Relaxed structures from a DFT study of these cases:
- bis(ethylcyclopentadienyl)ruthenium adsorbed on a full inhibitor layer of bis(dimethylamino)dimethylsilane (bound by SiMe2(NMe2)2 → SiC6H17N2* + ½ H2; 1.9 per nm²) on bare Ru(0001)
- the reaction Ru(EtCp)2 → C14H17Ru* + H* (by C-H scission; Ru(EtCp)2 = bis(ethylcyclopentadienyl)ruthenium) at a full inhibitor layer of bis(dimethylamino)dimethylsilane (bound by SiMe2(NMe2)2 → SiC6H17N2* + ½ H2; 1.9 per nm²) on bare Ru(0001)
- the reaction [C6H17N2Si]* + Ru(EtCp)2 → EtCp* + [C6H17N2Si]Ru(EtCp)* (Ru(EtCp)2 = bis(ethylcyclopentadienyl)ruthenium) at a full inhibitor layer of bis(dimethylamino)dimethylsilane (bound by SiMe2(NMe2)2 → SiC6H17N2* + ½ H2; 1.9 per nm²) on bare Ru(0001)
- bis(ethylcyclopentadienyl)ruthenium adsorbed on a full inhibitor layer of bis(dimethylamino)dimethylsilane (bound by SiMe2(NMe2)2 → SiC6H17N2* + ½ H2; 1.9 per nm²), less one molecule per cell, on bare Ru(0001)
- the reaction Ru(EtCp)2 → C14H17Ru* + H* (by C-H scission; Ru(EtCp)2 = bis(ethylcyclopentadienyl)ruthenium) at a full inhibitor layer of bis(dimethylamino)dimethylsilane (bound by SiMe2(NMe2)2 → SiC6H17N2* + ½ H2; 1.9 per nm²), less one molecule per cell, on bare Ru(0001)

They can include metastable forms and reference structures, such as a clean host or a free molecule. Learned potentials proposed many of the starting structures, and made any amorphous part.

A slab (C12H34N4Ru100Si2), relaxed in r2SCAN+rVV10 with the first 50 atoms held:
152
Lattice="13.485 0 0 -6.7425 11.6784 0 0 0 25" pbc="T T F"
Ru 0 1.557 6
Ru 2.697 1.557 6
Ru 5.394 1.557 6
Ru 8.091 1.557 6
Ru 10.788 1.557 6
Ru -1.349 3.893 6
Ru 1.348 3.893 6
Ru 4.045 3.893 6
Ru 6.742 3.893 6
Ru 9.439 3.893 6
Ru -2.697 6.229 6
Ru 0 6.229 6
Ru 2.697 6.229 6
Ru 5.394 6.229 6
Ru 8.091 6.229 6
Ru -4.046 8.564 6
Ru -1.349 8.564 6
Ru 1.348 8.564 6
Ru 4.045 8.564 6
Ru 6.742 8.564 6
Ru -5.394 10.9 6
Ru -2.697 10.9 6
Ru 0 10.9 6
Ru 2.697 10.9 6
Ru 5.394 10.9 6
Ru 1.348 0.779 8.126
Ru 4.045 0.779 8.126
Ru 6.742 0.779 8.126
Ru 9.439 0.779 8.126
Ru 12.136 0.779 8.126
Ru 0 3.114 8.126
Ru 2.697 3.114 8.126
Ru 5.394 3.114 8.126
Ru 8.091 3.114 8.126
Ru 10.788 3.114 8.126
Ru -1.349 5.45 8.126
Ru 1.348 5.45 8.126
Ru 4.045 5.45 8.126
Ru 6.742 5.45 8.126
Ru 9.439 5.45 8.126
Ru -2.697 7.786 8.126
Ru 0 7.786 8.126
Ru 2.697 7.786 8.126
Ru 5.394 7.786 8.126
Ru 8.091 7.786 8.126
Ru -4.046 10.121 8.126
Ru -1.349 10.121 8.126
Ru 1.348 10.121 8.126
Ru 4.045 10.121 8.126
Ru 6.742 10.121 8.126
Ru 2.691 1.556 10.249
Ru 8.087 1.555 10.237
Ru -4.043 8.566 10.249
Ru -1.348 8.569 10.24
Ru 1.347 8.563 10.249
Ru 6.747 8.569 10.247
Ru -5.395 10.904 10.241
Ru 2.695 10.899 10.246
Ru 5.393 10.904 10.247
Ru -0.01 1.561 10.273
Ru 5.394 1.56 10.251
Ru 10.801 1.56 10.252
Ru -1.342 3.884 10.254
Ru 1.343 3.887 10.256
Ru 4.056 3.891 10.26
Ru 6.729 3.901 10.276
Ru 9.445 3.894 10.252
Ru -2.698 6.228 10.257
Ru -0.003 6.231 10.254
Ru 2.703 6.224 10.256
Ru 5.4 6.22 10.251
Ru 8.089 6.228 10.258
Ru 4.041 8.567 10.255
Ru -2.694 10.902 10.252
Ru -0.004 10.898 10.251
Ru 6.755 0.733 12.285
Ru 1.389 0.766 12.287
Ru 4.031 0.752 12.294
Ru 9.402 0.754 12.267
Ru 2.684 3.087 12.276
Ru 8.101 3.115 12.271
Ru 10.743 3.117 12.343
Ru -1.362 5.486 12.292
Ru 1.342 5.484 12.277
Ru 4.014 5.46 12.339
Ru 9.45 5.479 12.288
Ru -2.691 7.792 12.303
Ru -0.001 7.793 12.299
Ru 2.662 7.803 12.296
Ru 5.387 7.821 12.278
Ru 8.137 7.823 12.282
Ru -4.047 10.128 12.302
Ru -1.35 10.118 12.304
Ru 1.342 10.12 12.305
Ru 4.025 10.09 12.286
Ru 6.762 10.102 12.282
Ru 12.128 0.73 12.379
Ru 0.014 3.125 12.404
Ru 5.394 3.086 12.379
Ru 6.769 5.491 12.386
C 10.43 3.039 14.472
C 3.799 5.49 14.48
H 5.48 7.516 14.481
N 12.063 0.569 14.643
H 7.626 2.865 14.566
N 5.524 3.031 14.643
H -1.307 5.065 14.6
N -0.147 3.27 14.708
N 6.71 5.765 14.666
H 7.23 7.813 14.685
H 4.125 10.502 14.71
H 0.67 0.184 14.79
H 9.938 0.325 14.764
H 4.517 1.189 14.836
H 6.766 1.338 14.797
H 9.552 2.457 14.771
H 2.913 4.939 14.801
H 0.44 5.302 14.791
H 6.379 10.444 14.826
H 3.476 2.609 14.912
H 10.305 4.046 14.881
H 8.765 6.126 14.923
H 3.659 6.51 14.855
C 6.394 7.174 14.993
H 1.421 1.897 15.088
C 6.779 2.4 15.075
C -0.406 4.678 15.096
C 4.113 11.525 15.115
C 4.437 2.213 15.222
Si 11.917 2.281 15.176
H 1.854 3.597 15.173
H 8.288 4.458 15.244
Si 5.313 4.748 15.165
C 6.467 11.483 15.174
C 1.08 2.874 15.417
C 7.986 5.49 15.361
H 6.238 7.308 16.073
H 6.926 2.477 16.163
H -0.538 4.78 16.182
H 4.099 11.459 16.212
H 4.501 2.183 16.318
H 6.475 11.48 16.273
H 7.901 5.721 16.431
H 0.939 2.88 16.507
C 11.885 2.234 17.063
C 5.343 4.713 17.051
H 10.928 1.823 17.394
H 4.425 4.256 17.429
H 5.364 5.733 17.443
H -0.808 1.644 17.528
H -1.54 3.245 17.472
H 6.187 4.177 17.49
